Relaxed structures: amorphous SiO2/HfO2 with an oxide layer of 75% Dy and 25% P

Each slab has the added oxide between SiO2 below and HfO2 above. Learned potentials melted, quenched and relaxed it. DFT then relaxed only its middle, for up to 12 steps.

A slab (Dy6Hf24O110P2Si24), relaxed in r2SCAN:
166
Lattice="10.5 0 0 0 10.5 0 0 0 30" pbc="T T F"
O 0.84 8.941 5.416
O 9.098 7.178 5.658
O 5.346 7.885 5.735
O 3.725 9.862 5.679
O 8.989 4.465 5.92
O 6.382 10.398 5.87
O 1.665 0.791 5.983
O 8.192 1.866 6.075
O 2.261 3.598 6.147
O 4.191 5.452 6.111
O 6.791 5.821 6.136
Si 2.143 9.735 6.12
Si 9.937 8.491 6.195
Si 5.168 9.394 6.303
O 8.937 9.77 6.284
Si 8.383 5.905 6.405
Si 5.375 6.476 6.533
Si 7.77 0.373 6.583
Si 1.586 2.216 6.745
Si 9.028 3.075 6.772
Si 2.922 4.879 6.939
O 0.037 2.566 6.951
O 1.899 6.135 7.178
O 2.336 8.826 7.481
O 10.449 7.977 7.649
O 5.347 9.317 7.931
O 8.534 5.994 8.03
Si 1.474 7.513 7.958
O 2.355 1.893 8.131
O 5.153 6.781 8.131
O 7.542 0.557 8.179
O 8.458 3.424 8.27
O 3.437 4.273 8.37
Si 5.214 8.133 9.046
Si 8.52 4.809 9.14
Si 2.932 2.97 9.185
Si 7.933 1.658 9.29
O 4.372 2.354 9.573
O 1.447 7.362 9.566
O 6.687 8.115 9.796
O 7.165 5.02 10.039
O 3.99 8.515 9.977
O 9.281 1.337 10.088
O 9.717 4.467 10.11
O 9.364 7.526 10.208
O 6.795 2.081 10.268
O 0.237 9.692 10.288
O 1.966 3.153 10.415
Si 0.355 8.072 10.54
Si 5.236 1.857 10.789
Si 7.942 8.038 10.836
O 4.998 0.292 10.971
Si 9.645 0.025 11.154
Si 4.24 9.431 11.321
O 8.312 9.579 11.338
Dy 0.158 3.05 11.473
Si 6.854 5.465 11.602
O 5.324 5.951 11.836
O 7.687 6.843 11.917
O 2.805 9.603 12.027
O 5 2.674 12.132
O 0.765 7.924 12.105
O 5.279 8.562 12.162
O 10.205 0.794 12.428
O 7.109 4.151 12.558
O 3.16 7.092 12.728
Si 4.792 7.146 12.835
Si 2.146 8.342 12.889
Si 5.825 3.403 13.338
O 0.273 3.894 13.329
O 5.059 4.453 14.198
O 6.316 2.052 14.262
O 5.239 7.375 14.331
O 1.966 8.864 14.397
O 10.394 6.084 14.74
O 9.219 8.406 14.701
O 5.082 10.261 14.733
Si 0.142 4.406 14.832
Dy 0.152 10.346 14.807
O 7.883 6.295 14.917
P 9.194 6.947 15.235
P 5.421 1.132 15.267
O 4.154 1.914 15.575
O 9.414 3.71 15.619
O 8.835 0.716 15.688
O 1.525 4.169 15.65
Dy 5.889 5.771 15.714
Dy 3.897 8.581 15.94
O 1.312 1.177 16.085
O 3.787 6.436 16.121
Hf 8.005 2.518 16.334
Dy 7.796 9.415 16.411
O 6.372 0.947 16.465
Hf 2.555 2.761 16.527
O 6.524 3.807 16.494
O 9.355 7.093 16.77
O 0.165 9.404 16.834
O 5.953 8.165 16.903
O 3.797 3.977 17.556
Hf 3.223 5.876 17.848
O 2.472 7.867 17.856
Hf 1.014 0.395 18.042
Hf 0.431 7.686 17.991
O 2.859 10.271 18.157
O 8.008 2.574 18.295
O 1.225 5.663 18.266
O 1.851 2.295 18.379
O 7.327 5.846 18.466
O 7.997 9.048 18.536
Dy 5.923 3.891 18.623
O 4.88 6.059 18.872
Hf 6.218 7.663 18.88
O 9.977 0.888 19.436
O 0.519 9.186 19.351
O 4.841 2.3 19.566
O 9.933 6.888 19.69
O 4.799 8.745 19.651
Hf 2.906 9.05 19.843
Hf 3.059 2.211 20.088
Hf 8.762 2.345 20.122
Hf 8.347 5.679 20.109
Hf 9.03 9.565 20.131
O 9.875 4.176 20.157
Hf 0.952 5.505 20.218
O 2.307 0.404 20.621
O 7.769 0.536 20.633
O 7.309 3.913 20.568
O 2.207 3.993 20.618
O 2.057 7.268 20.574
O 7.425 7.481 20.613
O 3.451 2.195 22.272
O 8.699 2.206 22.263
O 3.453 5.701 22.27
O 8.703 5.692 22.263
O 3.449 9.197 22.271
O 8.697 9.194 22.262
O 0.925 2.199 22.458
O 6.173 2.199 22.458
O 0.928 5.7 22.462
O 6.176 5.698 22.456
O 0.923 9.199 22.457
O 6.172 9.199 22.459
Hf 7.289 0.449 22.746
Hf 7.296 3.949 22.749
Hf 7.291 7.449 22.745
Hf 2.042 0.449 22.753
Hf 2.045 3.949 22.754
Hf 2.044 7.45 22.756
Hf 9.957 2.198 23.847
Hf 9.957 5.696 23.849
Hf 9.956 9.197 23.846
Hf 4.71 2.197 23.854
Hf 4.713 5.697 23.852
Hf 4.707 9.197 23.854
O 3.416 0.447 24.225
O 8.666 0.45 24.211
O 3.421 3.95 24.224
O 8.669 3.95 24.224
O 3.419 7.45 24.227
O 8.667 7.446 24.215
O 0.606 0.448 24.275
O 5.859 0.448 24.278
O 0.61 3.947 24.277
O 5.863 3.948 24.276
O 0.608 7.45 24.279
O 5.861 7.447 24.275

A slab (Dy6Hf24O110P2Si24), relaxed in r2SCAN:
166
Lattice="10.5 0 0 0 10.5 0 0 0 30" pbc="T T F"
O 9.739 0.756 5.326
O 1.187 9.284 5.456
O 8.251 6.157 5.737
O 9.006 8.667 5.654
O 8.738 3.546 5.753
Si 10.173 9.781 5.912
O 2.245 6.961 6.113
O 3.973 8.956 6.055
O 6.047 0.08 6.171
Si 9.345 2.083 6.237
O 5.645 2.652 6.262
O 3.972 4.904 6.262
O 6.487 8.022 6.324
Si 2.411 8.58 6.327
Si 8.047 7.609 6.451
Si 8.325 4.835 6.674
Si 5.438 9.182 6.73
O 3.032 2.526 6.78
O 0.265 2.458 6.903
Si 4.377 3.445 6.894
Si 6.451 1.424 6.974
Si 2.793 5.747 7.041
O 8.058 1.578 7.097
Si 1.647 2.975 7.535
O 1.712 4.614 7.513
O 6.914 4.845 7.521
O 10.213 9.863 7.533
O 9.506 5.06 7.787
O 2.159 9.079 7.863
O 8.411 7.379 8.06
O 3.34 6.514 8.354
O 5.422 9.258 8.373
O 5.941 1.275 8.507
O 4.755 3.789 8.454
O 0.404 7.352 8.457
Si 0.667 8.96 8.477
Si 9.608 6.411 8.685
Si 6.05 4.673 8.902
O 1.731 2.239 8.964
Si 6.14 10.374 9.344
O 9.773 1.214 9.614
O 7.722 10.065 9.65
O 5.498 5.938 9.754
Si 3.961 6.525 9.832
O 7.251 4.075 9.871
O 0.086 9.367 9.949
Si 0.415 2.271 9.994
O 10.076 3.65 9.978
O 9.149 5.973 10.175
Si 9.217 10.35 10.312
Si 8.738 4.41 10.505
O 3.042 5.566 10.738
O 4.256 7.878 10.658
O 5.213 10.378 10.655
Si 4.224 9.353 11.438
O 1.01 2.031 11.493
O 2.765 9.815 11.735
O 9.257 10.331 11.88
O 8.574 4.073 12.072
O 3.323 3.308 12.233
Si 2.969 4.944 12.236
Si 1.749 2.974 12.577
O 1.379 4.591 12.592
Dy 0.73 9.639 12.583
Dy 5.862 6.735 12.68
O 5.169 8.914 12.74
O 8.044 6.483 13.009
O 0.248 7.7 13.136
O 3.925 5.756 13.223
Si 7.963 4.862 13.355
O 6.375 4.717 13.571
O 1.462 2.244 13.985
Hf 9.683 6.827 14.442
Si 5.273 9.081 14.407
O 8.943 4.75 14.626
O 1.163 10.047 14.627
O 5.776 7.546 14.739
O 3.788 9.544 14.784
O 6.383 10.123 14.849
Dy 4.803 4.625 15.231
O 5.433 2.693 15.397
O 2.821 3.763 15.433
P 1.977 2.525 15.467
Si 2.468 10.157 15.476
O 2.801 1.251 15.822
O 0.442 6.219 15.839
Hf 6.485 1.259 16.019
O 8.773 7.772 15.978
O 8.216 2.024 16.259
O 0.79 2.639 16.362
Dy 9.407 3.646 16.653
O 2.325 9.368 16.905
Dy 6.699 7.342 17.022
O 4.481 8.006 17.04
O 5.481 5.449 17.193
Hf 10.153 7.048 17.446
O 5.624 0.555 17.633
O 8.425 5.815 17.629
P 3.194 8.363 17.723
O 2.243 7.19 18.04
O 0.166 5.603 18.817
O 10.274 8.517 18.767
O 9.568 3.317 18.854
O 6.827 8.632 18.916
O 3.579 9.142 19.03
O 6.807 3.672 19.095
O 3.359 3.894 19.065
Hf 5.184 4.933 19.122
Hf 5.786 10.368 19.408
Hf 8.553 4.987 19.528
Hf 1.984 5.415 19.596
O 6.661 6.104 19.84
O 3.887 6.357 19.947
O 7.369 0.875 20.058
O 1.775 1.464 20.272
O 4.871 1.402 20.454
Dy 10.387 2.332 20.576
Hf 3.247 2.587 20.683
O 8.942 6.664 20.665
Hf 7.171 7.822 20.74
Hf 10.407 8.162 20.678
Hf 6.686 2.574 20.761
Hf 3.242 8.099 20.788
O 1.551 6.838 20.878
O 1.584 4.012 21.088
O 5.218 8.955 21.128
O 8.477 3.731 21.217
O 5.088 3.922 21.171
O 8.661 9.153 21.229
O 1.61 9.269 21.23
O 3.368 7.973 22.847
O 10.348 7.971 22.85
O 3.358 2.721 22.854
O 6.846 2.719 22.858
O 10.333 2.72 22.852
O 6.858 7.97 22.852
O 3.353 0 23.041
O 6.852 0 23.05
O 10.35 5.246 23.05
O 10.349 10.499 23.043
O 3.356 5.248 23.051
O 6.852 5.249 23.056
Hf 1.601 4.14 23.335
Hf 5.104 4.135 23.343
Hf 8.598 4.134 23.341
Hf 1.602 9.39 23.327
Hf 5.104 9.385 23.331
Hf 8.6 9.385 23.334
Hf 3.35 1.471 24.436
Hf 6.848 1.472 24.443
Hf 10.345 1.472 24.435
Hf 3.359 6.726 24.435
Hf 6.856 6.726 24.442
Hf 10.354 6.724 24.436
O 1.593 2.77 24.802
O 5.098 2.768 24.82
O 8.591 2.769 24.819
O 1.609 8.024 24.799
O 5.109 8.022 24.811
O 8.605 8.021 24.813
O 1.599 0.331 24.853
O 5.096 0.325 24.858
O 8.601 0.326 24.861
O 1.605 5.584 24.859
O 5.103 5.58 24.867
O 8.607 5.578 24.865

A slab (Dy6Hf24O110P2Si24), relaxed in r2SCAN:
166
Lattice="10.5 0 0 0 10.5 0 0 0 29" pbc="T T F"
O 8.508 2.124 5.109
O 8 7.351 5.119
O 0.157 7.94 5.076
O 2.84 7.321 5.159
O 0.565 1.267 5.263
O 5.884 2.443 5.348
O 5.411 6.386 5.324
O 2.162 9.77 5.273
O 3.276 1.653 5.479
O 7.429 4.682 5.477
O 9.048 9.944 5.474
Si 9.534 1 5.742
Si 1.643 8.293 5.656
Si 9.2 8.319 5.725
Si 7.337 3.072 5.782
Si 6.974 6.236 5.795
Si 1.981 0.748 5.888
Si 3.934 6.487 6.018
O 3.195 5.057 6.243
Si 4.66 1.943 6.298
O 4.979 0.571 7.114
O 9.583 1.3 7.345
O 9.196 7.953 7.328
O 1.437 8.235 7.253
O 7.467 2.858 7.39
O 4.41 3.12 7.387
O 7.012 6.582 7.396
O 1.915 0.639 7.534
Si 3.121 4.091 7.531
O 4.149 7.168 7.46
O 1.792 3.168 7.663
O 7.395 0.229 7.96
Si 8.22 1.629 8.148
O 5.501 8.99 8.299
Si 5.835 0.018 8.367
Si 8.152 7.243 8.357
Si 1.863 1.843 8.625
Si 1.644 9.043 8.645
Si 4.468 7.915 8.822
O 3.26 4.878 8.959
O 3.292 1.546 9.348
O 8.707 6.042 9.296
O 3.089 8.746 9.254
O 7.704 8.391 9.387
O 8.637 2.156 9.546
O 0.464 9.273 9.629
O 0.739 1.926 9.76
O 5.859 0.63 9.9
O 5.032 7.128 10.053
Si 3.148 4.535 10.548
O 1.583 4.052 10.832
Si 3.662 1.791 10.915
Si 8.463 5.659 10.878
Si 8.38 2.709 10.982
O 4.173 3.337 10.972
O 7.735 4.193 11.009
Si 7.702 8.412 10.994
Si 0.196 9.129 11.336
Si 0.921 2.563 11.368
O 7.426 6.844 11.484
O 9.113 8.903 11.505
O 9.815 5.61 11.649
O 3.272 5.735 11.596
O 6.516 9.324 11.623
Si 6.131 0.483 11.711
O 2.245 1.628 11.674
O 7.398 1.661 11.72
O 4.502 0.793 11.838
O 9.795 2.62 11.78
O 1.074 7.913 11.855
Dy 4.884 7.12 12.131
O 0.56 10.463 12.076
Dy 1.17 5.887 12.535
O 3.716 8.601 12.591
O 1.234 3.211 13.127
Dy 2.362 9.987 13.318
O 6.375 0.571 13.5
Dy 8.335 1.794 14.033
O 3.146 1.765 14.061
P 2.226 2.997 14.276
O 2.977 4.356 14.356
O 0.159 5.93 14.472
O 0.627 8.914 14.725
O 9.317 3.731 14.78
O 8.332 8.575 14.826
O 8.106 5.858 14.915
O 4.035 9.894 14.861
Hf 5.029 1.091 15.01
O 9.521 0.473 15.053
P 9.456 5.195 15.112
Si 9.668 9.403 15.259
O 1.441 2.714 15.576
O 5.619 6.654 15.57
O 6.993 2.044 15.708
O 4.492 2.954 15.789
O 2.977 6.656 15.82
Hf 4.224 5.111 15.922
Hf 7.422 7.407 16.175
Dy 0.985 7.344 16.283
Dy 4.268 8.456 16.447
O 9.865 5.563 16.605
O 9.668 8.851 16.898
O 4.884 0.594 17.001
O 6.36 8.862 17.099
O 2.3 8.999 17.184
O 2.833 4.233 17.285
O 5.932 4.242 17.265
Hf 7.627 2.617 17.517
Hf 1.049 2.651 17.554
O 9.572 3.287 17.613
Hf 4.458 2.603 17.762
O 8.157 0.769 17.951
O 7.769 6.389 18.021
O 0.477 0.839 18.069
O 4.357 6.407 18.219
O 2.753 1.716 18.302
O 0.903 6.38 18.457
Hf 9.617 5.116 18.599
Hf 9.541 9.955 18.621
Hf 6.19 10.3 18.599
O 6.097 1.902 18.687
Hf 2.384 10.223 18.697
Hf 6.117 5.464 18.813
Hf 2.641 5.467 18.861
O 0.933 3.95 19.2
O 7.796 4.101 19.225
O 4.322 9.481 19.158
O 4.346 4.037 19.342
O 7.793 9.165 19.322
O 0.796 9.152 19.35
O 2.578 5.195 20.902
O 6.076 5.201 20.899
O 9.577 5.195 20.897
O 2.579 10.443 20.901
O 9.574 10.446 20.898
O 6.077 10.45 20.897
O 2.576 2.666 21.093
O 6.076 2.673 21.092
O 9.577 2.669 21.094
O 2.576 7.916 21.095
O 6.076 7.923 21.098
O 9.577 7.918 21.088
Hf 0.828 3.783 21.383
Hf 4.326 3.786 21.383
Hf 7.827 3.787 21.38
Hf 0.827 9.032 21.38
Hf 4.325 9.035 21.385
Hf 7.827 9.037 21.381
Hf 2.576 1.196 22.485
Hf 6.076 1.2 22.482
Hf 9.575 1.197 22.483
Hf 2.576 6.446 22.487
Hf 6.076 6.45 22.486
Hf 9.576 6.449 22.48
O 0.826 2.344 22.912
O 4.325 2.346 22.909
O 7.825 2.347 22.907
O 0.826 5.153 22.854
O 4.327 5.154 22.858
O 7.827 5.155 22.854
O 0.823 7.595 22.909
O 4.324 7.595 22.913
O 7.829 7.597 22.908
O 0.825 10.402 22.852
O 4.327 10.404 22.858
O 7.827 10.405 22.856

A slab (Dy6Hf24O110P2Si24), relaxed in r2SCAN:
166
Lattice="10.5 0 0 0 10.5 0 0 0 30" pbc="T T F"
O 2.934 7.616 5.32
O 2.021 5.082 5.473
O 2.283 10.496 5.688
O 10.009 3.853 5.839
O 4.697 5.555 5.878
Si 3.159 6.142 6.004
O 1.854 2.555 6.093
O 7.084 4.106 6.094
Si 2.674 8.983 6.202
Si 1.091 3.98 6.272
O 6.705 0.15 6.452
O 9.384 10.019 6.649
Si 2.622 1.268 6.672
O 4.266 1.364 6.66
Si 8.585 3.684 6.685
Si 6.032 5.204 6.768
O 4.204 9.258 6.779
O 8.49 2.088 7.029
O 6.965 6.523 7.022
O 1.292 8.655 7.033
Si 5.177 0.056 7.059
Si 8.154 0.487 7.18
O 9.471 7.399 7.252
Si 10.236 8.835 7.445
O 2.877 6.383 7.591
O 1.141 4.42 7.838
O 8.774 4.814 7.866
Si 8.352 6.4 7.884
O 2.164 1.002 8.232
O 5.543 4.683 8.242
O 5.476 10.496 8.622
Si 2.068 5.465 8.654
O 8.065 0.122 8.758
O 10.206 9.215 9.025
O 8.035 7.046 9.307
O 3.662 2.515 9.626
Si 2.628 1.291 9.737
O 0.904 6.139 9.651
O 3.073 4.954 9.78
Si 5.982 5.055 9.764
Si 9.086 10.025 9.856
O 5.381 6.568 9.961
Si 5.176 -0.001 10.232
O 7.46 4.682 10.161
O 3.536 0.128 10.412
O 1.3 1.696 10.511
Si 3.664 3.742 10.664
Si 8.196 7.495 10.819
O 8.089 9.12 10.771
O 5.224 4.106 10.895
O 5.406 9.046 10.995
O 9.731 0.331 11.08
O 6.152 0.986 11.064
Si 0.554 6.408 11.209
O 9.678 7.227 11.315
Si 5.462 7.457 11.297
O 9.485 2.819 11.401
Si 0.064 1.682 11.566
Dy 7.383 3.122 11.677
O 1.754 7.279 11.829
O 6.991 7.183 11.85
O 2.96 3.47 12.04
O 0.165 5.22 12.345
O 4.381 7.017 12.381
Dy 7.298 10.253 12.748
O 0.689 1.494 13.049
O 7.973 4.605 13.046
Si 2.887 7.167 13.021
Si 9.306 5.302 13.429
Dy 1.721 3.988 13.611
O 7.223 1.764 13.722
O 2.825 8.633 13.712
O 9.096 9.606 13.741
O 2.575 5.894 13.923
Dy 0.864 9.877 13.915
O 9.119 6.765 14
O 6.539 9.102 14.372
O 10.098 4.397 14.612
Hf 8.348 8.222 15.038
O 5.104 1.013 15.09
Dy 4.274 9.589 15.127
Si 6.496 1.775 15.167
O 2.306 0.193 15.31
O 0.227 8.381 15.475
O 6.059 3.391 15.588
O 1.502 3.77 15.925
O 6.943 6.979 15.93
P 10.47 4.026 16.098
O 9.963 2.602 16.332
O 10.23 0.198 16.517
O 7.421 1.346 16.455
Dy 1.559 1.466 16.8
O 4.46 4.859 16.934
O 4.31 8.225 16.934
Si 10.496 9.113 16.867
P 5.554 3.72 17.001
O 9.947 4.993 17.106
Hf 5.621 6.691 17.207
O 8.913 8.628 17.178
O 4.971 2.481 17.649
Hf 8.963 1.375 17.72
O 6.684 4.474 17.754
O 1.099 9.097 18.047
O 3.153 0.244 18.197
O 2.127 3.214 18.497
O 1.793 6.619 18.556
Hf 3.098 8.636 18.642
O 0.366 1.348 18.762
Hf 3.027 5.053 18.8
O 6.883 7.058 18.8
O 9.072 3.081 18.894
Hf 8.369 4.92 19.043
O 4.321 6.662 18.993
O 9.398 6.648 19.103
Hf 3.592 1.904 19.18
Hf 8.457 8.455 19.214
O 8.791 10.466 19.178
O 4.417 3.81 19.775
O 4.799 9.18 19.8
Hf 0.412 3.098 20.162
Hf 0.647 6.727 20.231
O 10.18 8.561 20.332
Hf 0.17 0.035 20.39
Hf 5.595 7.324 20.444
O 1.998 4.98 20.523
O 1.911 1.598 20.572
O 2.439 8.201 20.589
O 7.2 4.561 20.66
O 9.864 4.862 20.651
O 7.155 8.917 20.753
O 4.405 1.358 20.854
O 9.792 1.682 21.118
Hf 5.481 3.65 21.481
Hf 5.525 10.294 21.515
O 4.63 5.692 21.584
O 6.593 1.919 21.678
O 7.013 6.777 21.948
O 4.98 8.285 22.164
O 1.453 10.094 22.163
O 1.088 3.449 22.288
O 1.307 6.709 22.302
O 9.464 10.069 22.286
Hf 2.664 1.457 22.425
Hf 8.303 5.137 22.542
O 9.35 6.927 22.54
Hf 8.27 1.314 22.577
O 3.713 3.275 22.577
Hf 2.607 5.07 22.602
Hf 2.896 8.494 22.611
O 8.959 3.233 22.781
O 3.891 10.418 22.849
Hf 7.966 8.437 22.948
O 6.963 10.23 22.945
O 6.394 4.65 23.322
Hf 5.521 6.514 23.401
O 3.525 6.66 23.663
Hf 0.271 10.167 23.875
Hf 0.096 3.282 23.982
Hf 0.21 6.82 24.001
O 1.484 1.499 24.087
O 1.565 8.545 24.241
O 9.479 1.317 24.269
O 1.476 4.924 24.311
O 9.5 5.108 24.322
O 6.796 7.64 24.352
O 9.537 8.577 24.426

A slab (Dy6Hf24O110P2Si24), relaxed in r2SCAN:
166
Lattice="10.5 0 0 0 10.5 0 0 0 30" pbc="T T F"
O 0.076 7.246 5.38
O 2.615 6.814 5.556
O 7.717 6.801 5.91
O 5.443 2.107 6.047
O 3.907 4.44 5.961
O 1.752 9.341 6.022
O 6.523 4.466 6.098
Si 1.427 7.761 6.132
O 3.986 0.092 6.207
O 5.176 6.732 6.199
Si 9.23 7.217 6.309
Si 3.738 6.014 6.389
O 6.92 10.473 6.392
Si 5.208 3.607 6.524
O 9.103 8.836 6.495
Si 5.449 0.635 6.726
Si 6.545 5.991 6.665
Si 2.524 10.424 6.954
O 1.488 1.186 7.18
Si 8.323 10.082 7.163
O 9.348 0.839 7.365
O 10.342 3.313 7.394
O 9.539 5.99 7.354
O 1.266 7.563 7.749
Si 0.108 1.765 7.874
O 3.376 6.123 7.974
O 5.057 3.62 8.14
Si 10.142 4.735 8.174
O 5.37 0.556 8.346
O 6.45 5.825 8.316
O 2.964 9.984 8.473
O 7.96 9.428 8.589
Si 2.001 6.512 8.745
O 1.083 5.178 8.785
Si 5.653 4.68 9.204
Si 4.172 0.146 9.351
O 0.124 1.855 9.517
O 9.164 4.72 9.502
Si 6.911 9.352 9.917
O 5.237 9.507 9.998
O 6.439 3.646 10.219
O 2.349 7.146 10.163
O 4.748 5.564 10.268
O 3.49 1.098 10.357
O 7.202 7.909 10.546
O 3.236 3.542 10.777
O 7.506 10.497 10.922
Si 0.081 2.172 11.116
Si 9.333 5.012 11.094
Si 3.063 2.092 11.531
Si 3.969 4.739 11.511
O 9.7 9.133 11.527
O 10.16 3.693 11.581
O 9.926 6.428 11.572
O 1.491 1.862 11.797
Si 6.689 3.722 11.833
O 7.832 4.971 11.85
Si 2.658 7.209 11.762
O 9.529 1.259 11.946
Dy 6.221 6.791 11.936
Si 8.691 10.323 11.999
O 4.131 7.844 12.083
O 2.887 5.656 12.246
O 5.345 4.538 12.416
O 1.392 7.922 12.408
Si 10.269 7.856 12.382
O 3.993 2.068 12.762
O 7.082 2.524 12.754
O 5.141 9.857 13.409
O 8.226 10.305 13.549
Si 4.586 8.416 13.69
O 9.656 8.016 13.827
O 5.856 7.355 13.966
Dy 5.284 1.304 14.256
Dy 8.764 1.964 14.269
O 3.307 8.088 14.538
O 4.137 2.918 15.284
Hf 8.729 9.011 15.372
O 7.017 2.14 15.454
O 9.506 0.447 15.718
O 0.864 6.108 15.755
O 8.533 6.803 15.757
O 9.696 3.345 15.923
O 4.452 5.327 15.947
O 4.328 0.122 16.007
O 1.692 1.274 16.128
O 6.883 9.153 16.074
Dy 6.395 6.604 16.214
Dy 2.759 7.096 16.336
P 3.993 3.918 16.384
Hf 9.79 5.43 16.508
Si 2.862 0.342 16.675
O 2.559 3.998 16.931
O 4.844 7.819 17.004
Hf 10.421 1.674 17.057
O 2.301 9.34 17.097
Hf 7.022 2.8 17.316
O 7.441 4.771 17.394
O 9.196 8.8 17.399
Hf 5.489 9.588 17.485
O 4.907 3.46 17.591
O 5.974 1.115 18.063
O 3.323 0.881 18.207
O 8.543 1.845 18.209
O 0.09 5.776 18.379
O 3.068 6.185 18.404
O 7.44 7.232 18.397
O 0.46 0.361 18.562
P 8.313 8.488 18.609
O 0.45 3.014 18.733
Hf 1.897 4.539 18.812
O 7.271 9.626 18.874
Hf 2.213 9.765 19.158
O 4.114 8.889 19.299
Hf 4.507 2.136 19.377
O 6.515 3.049 19.574
Dy 7.117 5.28 19.686
O 3.03 3.307 19.794
O 9.237 8.334 19.808
Hf 7.261 1.106 19.874
O 1.653 8.127 20.02
Hf 3.627 7.07 20.095
Hf 0.267 1.597 20.155
Hf 0.047 6.806 20.177
O 5.239 5.932 20.49
O 1.909 0.588 20.641
O 5.401 0.734 20.561
O 9.048 0.697 20.636
O 9.011 5.589 20.637
O 1.811 5.662 20.586
O 0.166 1.786 22.274
O 3.656 1.786 22.274
O 7.163 1.782 22.272
O 0.169 7.034 22.255
O 3.652 7.034 22.256
O 7.162 7.028 22.253
O 0.164 4.504 22.467
O 3.664 4.505 22.467
O 7.164 4.5 22.458
O 0.167 9.758 22.457
O 3.662 9.759 22.457
O 7.164 9.754 22.45
Hf 5.415 0.372 22.749
Hf 8.916 0.371 22.75
Hf 1.914 5.622 22.745
Hf 5.415 5.616 22.741
Hf 8.914 5.615 22.741
Hf 1.914 0.378 22.754
Hf 0.166 8.282 23.841
Hf 3.662 8.283 23.842
Hf 7.165 8.28 23.837
Hf 0.164 3.035 23.861
Hf 3.664 3.035 23.86
Hf 7.164 3.033 23.857
O 1.913 1.739 24.237
O 5.414 1.736 24.227
O 8.914 1.734 24.229
O 1.913 6.989 24.22
O 5.412 6.987 24.207
O 8.915 6.984 24.209
O 1.914 4.184 24.28
O 5.417 4.181 24.279
O 8.91 4.18 24.279
O 1.914 9.432 24.273
O 5.416 9.428 24.268
O 8.913 9.425 24.267
